Relaxed point defects in Sn4Se3S (R3m)

Each is one defect in a periodic cell, named by the atoms that it adds and removes. Nearby atoms may have rearranged, and its site needn't be the most stable one. Unless it was free, the lattice is the bulk crystal's, which may come from another functional.

One S vacancy (S5Se18Sn24, charge +1, atomic moments summing to 0.6 μB), relaxed in r2SCAN:
47
Lattice="0 -9.7811 -3.606 0 0 10.818 -12.706 -2.4453 -3.606" pbc="T T T"
Sn -10.519 -11.194 -5.254
Se -10.413 -6.438 -4.485
Se -4.63 -9.634 -3.583
S -8.661 -9.578 -3.195
Sn -6.611 -8.259 -2.258
Sn -1.014 -8.761 -2.187
Sn -12.336 -4.529 -2.232
Sn -12.671 -12.114 -1.994
Sn -4.158 -4.614 -1.968
Sn -10.616 -8.56 -1.637
Sn -8.261 -5.148 -1.587
Se -1.817 -3.997 -0.559
Se -10.922 -10.901 -0.238
Se -10.516 -4.579 -0.149
Se -6.592 -3.489 -0.118
Se -0.522 -7.338 0.135
Se -8.852 -7.895 0.399
S -4.276 -6.808 0.443
S -12.622 -7.6 0.826
Sn -3.997 -9.33 1.179
Sn -4.13 -2.217 1.339
Sn -2.187 -5.741 1.554
Sn -8.422 -2.22 1.611
Sn -8.175 -10.127 1.763
Sn -12.541 -10.004 1.816
Sn -10.588 -6.43 1.88
Sn -6.366 -6.183 1.879
Se -1.803 -1.213 2.724
Se -6.003 -8.858 2.916
Se -6.136 -1.394 2.998
Se -2.047 -8.884 3.132
Se -10.254 -9.508 3.453
Se -4.819 -4.788 3.651
S -8.626 -4.117 4.096
Sn -8.461 -6.732 4.485
Sn -12.602 -7.364 4.943
Sn -4.299 -7.112 5.08
Sn -6.447 -3.186 5.15
Sn -1.963 -3.71 5.348
Sn -6.266 -10.922 5.435
Sn -10.641 -3.767 5.711
Se -6.553 -6.466 6.43
Se -2.644 -5.81 6.899
Se -0.387 -2.487 7.273
Se -8.932 -3.013 7.738
S -4.17 -2.168 7.807
Sn -2.108 -0.998 8.791

One Sn vacancy (S6Se18Sn23, charge -2), loosely relaxed in r2SCAN:
47
Lattice="0 -9.7811 -3.606 0 0 10.818 -12.706 -2.4453 -3.606" pbc="T T T"
S -12.69 -11.606 -6.862
Sn -10.596 -10.384 -5.977
Sn -6.393 -10.881 -5.127
Se -6.427 -7.097 -3.803
Se -10.686 -6.447 -3.783
S -8.257 -10.387 -3.132
Se -4.547 -10.233 -3.105
Sn -4.285 -4.533 -2.346
Sn -8.521 -4.692 -2.23
Sn -12.665 -4.35 -2.245
Sn -6.592 -8.957 -1.816
Sn -1.963 -8.375 -1.708
Se -6.35 -3.73 -0.695
Se -10.555 -3.568 -0.696
Se -2.126 -4.24 -0.589
Se -10.471 -11.506 -0.328
Se -8.6 -6.704 0.026
S -12.604 -6.49 0.227
Se -0.258 -7.486 0.318
S -4.194 -7.1 0.53
Sn -12.56 -9.073 0.846
Sn -8.425 -9.271 1.008
Sn -10.525 -5.462 1.413
Sn -4.305 -9.534 1.584
Sn -2.15 -5.963 1.59
Sn -12.614 -2.494 1.668
Sn -8.394 -2.812 1.773
Sn -6.264 -6.023 1.901
Sn -4.103 -2.697 1.862
Se -10.532 -8.602 2.612
Se -6.568 -8.537 2.947
Se -2.08 -1.129 3.056
Se -2.089 -8.986 3.203
Se -6.274 -2.128 3.481
Se -4.6 -5.376 4.161
S -8.439 -5.039 4.412
Sn -12.553 -7.411 5.284
Sn -4.055 -7.595 5.425
Sn -8.67 -7.452 5.445
Sn -10.497 -3.668 5.402
Sn -1.942 -3.589 5.445
Sn -6.41 -3.916 5.551
Se -1.764 -6.215 6.365
Se -8.786 -2.14 7.136
Se -0.283 -2.629 7.49
S -4.128 -2.099 7.66
Sn -2.134 -1.111 8.854

One interstitial Sn atom (S6Se18Sn25, charge +4), relaxed in r2SCAN:
49
Lattice="0 -9.7811 -3.606 0 0 10.818 -12.706 -2.4453 -3.606" pbc="T T T"
Sn -10.632 -11.197 -5.313
Se -11.248 -5.546 -4.249
Se -6.118 -6.896 -3.842
Se -4.14 -10.233 -2.995
S -7.85 -9.972 -2.974
S -0.063 -9.697 -2.779
Sn -12.588 -12.011 -2.357
Sn -9.039 -5.327 -2.402
Sn -9.981 -8.598 -2.206
Sn -6.034 -8.615 -1.663
Sn -1.929 -8.384 -1.483
Se -6.362 -3.569 -1.316
Se -2.245 -3.496 -1.326
Se -10.665 -10.841 -0.88
Se -10.826 -4.579 -0.519
Se -0.17 -6.544 -0.216
Sn -4.345 -4.108 0.065
Se -8.743 -7.748 0.16
S -4.217 -6.489 0.432
Sn -0.288 -2.449 1.463
Sn -4.13 -9.577 1.627
Sn -10.537 -6.3 1.601
Sn -8.527 -2.489 1.567
Sn -8.56 -9.84 1.799
Sn -1.972 -5.785 1.795
Sn -6.438 -5.901 2.146
Sn -4.391 -2.437 2.322
Se -1.924 -8.337 2.706
Se -6.7 -8.369 3.234
Se -10.678 -9.184 3.541
Se -6.599 -1.932 3.595
Se -2.385 -1.752 3.793
Se -4.502 -5.286 4.036
S -8.325 -5.107 4.402
S -0.026 -5.074 4.38
Sn -12.585 -7.326 4.922
Sn -10.279 -3.452 5.2
Sn -4.156 -7.704 5.305
Sn -8.317 -7.523 5.428
Sn -0.018 -7.544 5.46
Sn -5.923 -10.649 5.597
Sn -6.423 -3.916 5.61
Sn -1.64 -3.589 5.638
Se -0.071 -1.74 6.787
Se -2.195 -6.816 7.076
S -4.084 -1.477 7.229
Sn -3.898 -4.325 7.41
Se -8.906 -2.791 7.503
Sn -2.008 -0.729 8.581

One interstitial Sn atom (S6Se18Sn25, charge +2), relaxed in r2SCAN:
49
Lattice="0 -9.7811 -3.606 0 0 10.818 -12.706 -2.4453 -3.606" pbc="T T T"
Sn -10.733 -11.073 -5.514
Se -10.649 -5.959 -4.284
S -8.492 -8.906 -3.313
Se -4.081 -9.944 -3.166
S -12.68 -2.716 -2.936
Sn -8.91 -11.459 -2.836
Sn -2.003 -8.671 -1.947
Sn -10.671 -8.194 -1.872
Sn -4.143 -4.637 -1.891
Sn -6.433 -8.675 -1.756
Sn -12.56 -5.124 -1.783
Sn -8.504 -4.981 -1.824
Se -10.784 -10.86 -0.912
Se -6.383 -3.626 -0.611
Se -2.128 -3.615 -0.323
Se -10.601 -4.376 -0.031
Se -0.031 -6.555 0.082
Sn -3.965 -9.214 0.629
Se -8.4 -7.58 0.592
S -12.619 -7.52 0.743
S -4.485 -6.627 0.79
Sn -0.012 -9.222 0.966
Sn -8.681 -10.235 1.382
Sn -3.707 -2.499 1.534
Sn -10.586 -6.291 1.915
Sn -2.165 -5.852 1.859
Sn -6.121 -4.038 2.086
Se -6.071 -9.841 2.398
Sn -6.486 -7.18 2.492
Se -2.177 -8.772 2.596
Se -7.02 -1.474 2.736
Se -10.826 -9.234 3.386
Se -1.996 -1.922 3.461
Se -12.606 -4.36 3.72
S -8.397 -4.412 4.137
Se -4.068 -4.839 4.303
Sn -6.101 -10.844 5.1
Sn -12.692 -6.955 5.06
Sn -8.452 -6.911 5.127
Sn -0.051 -7.538 5.281
Sn -4.398 -7.297 5.287
Sn -10.539 -3.427 5.369
Sn -1.891 -3.755 5.586
Sn -6.393 -3.66 5.697
Se -2.234 -6.832 6.903
Se -6.433 -6.191 6.86
S -4.034 -2.29 7.634
Se -8.522 -2.532 7.73
Sn -2.045 -0.764 8.543

S in place of one Sn atom (S7Se18Sn23, charge +2), relaxed in r2SCAN:
48
Lattice="0 -9.7811 -3.606 0 0 10.818 -12.706 -2.4453 -3.606" pbc="T T T"
S -12.649 -12.029 -6.707
Sn -10.642 -10.817 -5.607
Se -10.658 -6.333 -4.148
Se -4.349 -9.745 -3.363
S -8.355 -9.569 -3.148
Sn -4.219 -4.719 -2.061
S -12.335 -11.68 -1.965
Sn -6.353 -8.349 -1.999
Sn -8.346 -4.84 -2.046
Sn -12.661 -4.716 -2.006
Sn -10.384 -8.427 -1.925
Sn -1.982 -8.681 -1.726
Se -10.592 -11.225 -0.592
Se -10.471 -4.024 -0.48
Se -6.317 -3.892 -0.473
Se -2.107 -4.236 -0.384
Se -8.835 -7.42 0.117
Se -0.173 -7.541 0.333
S -12.678 -6.977 0.444
S -4.204 -7.187 0.537
Sn -12.702 -9.513 1.346
Sn -8.561 -9.799 1.449
Sn -8.388 -2.278 1.444
Sn -4.115 -2.391 1.509
Sn -4.291 -9.672 1.596
Sn -10.622 -5.872 1.594
Sn -2.187 -6.068 1.722
Sn -6.263 -6.25 1.846
Se -6.527 -8.958 3.049
Se -10.64 -8.977 3.08
Se -6.258 -1.648 3.07
Se -2.105 -1.43 3.133
Se -2.512 -8.758 3.437
Se -4.531 -5.043 3.68
S -8.406 -4.544 4.113
Sn -8.513 -7.078 5.051
Sn -4.189 -7.307 5.209
Sn -6.299 -3.479 5.168
Sn -1.995 -3.662 5.449
Sn -6.132 -10.936 5.459
Sn -10.404 -3.665 5.541
Se -2.037 -6.381 6.63
Se -6.532 -6.441 6.797
Se -0.279 -2.555 7.335
Se -8.689 -2.463 7.46
S -4.133 -2.218 7.803
Sn -0.021 -4.894 8.694
Sn -2.082 -1.018 8.853

Se in place of one Sn atom (S6Se19Sn23, charge +2), relaxed in r2SCAN:
48
Lattice="0 -9.7811 -3.606 0 0 10.818 -12.706 -2.4453 -3.606" pbc="T T T"
S -12.659 -12.015 -6.709
Sn -10.64 -10.806 -5.625
Se -10.652 -6.381 -4.143
Se -4.368 -9.783 -3.36
S -8.366 -9.594 -3.124
Sn -8.338 -4.823 -2.058
Sn -4.209 -4.7 -2.084
Sn -6.354 -8.378 -1.982
Sn -12.652 -4.705 -2.002
Se -12.418 -11.788 -1.923
Sn -10.403 -8.462 -1.911
Sn -1.99 -8.669 -1.739
Sn -6.135 -1.182 -1.73
Se -10.514 -11.245 -0.518
Se -10.45 -4.006 -0.485
Se -6.305 -3.867 -0.495
Se -2.08 -4.225 -0.425
Se -8.848 -7.4 0.094
Se -0.226 -7.517 0.29
S -12.681 -6.942 0.444
S -4.207 -7.148 0.526
Sn -12.7 -9.483 1.323
Sn -8.556 -9.775 1.447
Sn -4.103 -2.409 1.54
Sn -8.376 -2.301 1.468
Sn -4.294 -9.638 1.573
Sn -10.61 -5.858 1.587
Sn -2.193 -6.023 1.697
Sn -6.275 -6.242 1.847
Se -6.517 -8.913 3.034
Se -10.639 -8.954 3.066
Se -6.246 -1.671 3.098
Se -2.081 -1.417 3.15
Se -2.521 -8.747 3.441
Se -4.552 -5.066 3.701
S -8.41 -4.593 4.145
Sn -8.505 -7.127 5.071
Sn -4.177 -7.306 5.213
Sn -6.311 -3.508 5.196
Sn -1.999 -3.628 5.441
Sn -10.415 -3.693 5.544
Se -2.034 -6.386 6.621
Se -6.494 -6.489 6.799
Se -0.289 -2.519 7.325
Se -8.702 -2.453 7.433
S -4.134 -2.196 7.783
Sn -0.002 -4.877 8.663
Sn -2.093 -1.016 8.86

Se in place of one Sn atom (S6Se19Sn23, charge +1, atomic moments summing to 0.7 μB), relaxed in r2SCAN:
48
Lattice="0 -9.7811 -3.606 0 0 10.818 -12.706 -2.4453 -3.606" pbc="T T T"
S -12.648 -12.096 -6.697
Sn -10.675 -10.9 -5.554
Se -10.577 -6.176 -4.175
Se -4.332 -9.361 -3.509
S -8.37 -9.123 -3.316
Sn -6.29 -8.023 -2.163
Sn -8.403 -5.046 -1.956
Se -12.243 -11.804 -1.898
Sn -4.209 -5.01 -1.92
Sn -2.025 -8.611 -1.797
Sn -10.345 -8.38 -1.812
Se -10.251 -11.154 -0.689
Se -10.525 -4.159 -0.428
Se -2.061 -4.477 -0.26
Se -6.286 -4.311 -0.262
Se -8.765 -7.551 0.3
Se -0.231 -7.57 0.404
S -12.668 -6.976 0.487
S -4.245 -7.436 0.75
Sn -8.285 -1.926 1.028
Sn -4.143 -2.179 1.297
Sn -8.546 -9.92 1.567
Sn -0.037 -2.317 1.62
Sn -4.321 -9.912 1.745
Sn -10.606 -5.948 1.68
Sn -6.235 -6.079 1.829
Sn -2.228 -6.231 1.853
Se -6.293 -1.376 2.763
Se -2.239 -1.295 3.047
Se -10.671 -9.147 3.087
Se -6.523 -9.199 3.307
Se -2.474 -9.136 3.515
Se -4.49 -4.656 3.507
S -8.44 -4.315 4.003
Sn -0.05 -7.08 4.867
Sn -8.449 -6.849 4.949
Sn -6.305 -3.2 4.949
Sn -4.271 -7.24 5.009
Sn -12.634 -7.406 5.208
Sn -6.27 -10.983 5.368
Sn -2.018 -3.67 5.494
Sn -10.37 -3.568 5.572
Se -2.126 -6.319 6.475
Se -6.418 -6.112 6.595
Se -0.33 -2.664 7.479
Se -8.62 -2.582 7.656
S -4.258 -2.537 7.955
Sn -2.217 -1.248 8.994
